Relaxed surfaces of B6WO12 (R-3)

Miller indices refer to the conventional cell with roughly a = 11.1 Å, c = 5.7 Å. A slab's termination, or an adsorbate's site, needn't be the most stable one. Unless it was free, the lattice is the bulk crystal's, which may come from another functional.

A (02-21) slab (18 B, 36 O and 3 W atoms), relaxed in r2SCAN with the first 19 atoms held:
57
Lattice="7.4399 0 0 -0.8054 7.3962 0 0 0 25.2325" pbc="T T F"
O 2.076 3.884 11.041
O 6.425 3.426 11.159
B 4.125 0.514 11.558
O 3.636 1.778 11.666
B 5.765 4.41 11.844
B 0.04 6.271 11.789
O 4.455 4.26 12.178
O 6.43 5.523 12.252
W 2.915 3.249 12.616
O 1.075 6.58 12.614
O 3.949 7.314 12.618
O 6.839 0.975 12.981
O 1.374 2.238 13.055
B 5.789 0.228 13.443
B 0.064 2.089 13.388
O 2.193 4.72 13.566
B 1.704 5.984 13.675
O 6.844 3.073 14.074
O 3.753 2.615 14.192
O 4.018 1.262 7.679
O 2.257 6.479 7.745
O 6.384 0.942 7.8
B 2.95 0.45 7.922
O -0.07 6.05 7.881
B 1.22 5.638 8.104
B 5.22 1.579 8.215
O 1.756 0.961 8.355
O 1.396 4.497 8.839
W 0.158 0.108 8.978
O 5.318 2.523 9.211
O 3.577 4.978 9.619
O 5.269 6.548 9.582
B 2.347 4.432 9.828
B 4 6.227 9.875
O -0.113 1.617 10.09
B 6.344 2.553 10.131
O 3.168 7.207 10.397
O 0.157 6.713 10.5
O 4.866 7.182 14.732
O 1.856 6.687 14.835
B 6.925 3.945 15.102
O 5.942 4.881 15.143
B 1.829 0.271 15.357
B 3.482 2.067 15.405
O 2.252 1.52 15.614
O -0.246 7.346 15.65
O 0.511 3.975 16.022
W 5.671 6.39 16.254
O 4.433 2.001 16.393
O 4.073 5.538 16.877
B 0.609 4.92 17.017
B 4.609 0.86 17.129
B 2.879 6.049 17.31
O 5.899 0.448 17.351
O -0.555 5.556 17.432
O 3.573 0.02 17.488
O 1.811 5.237 17.554
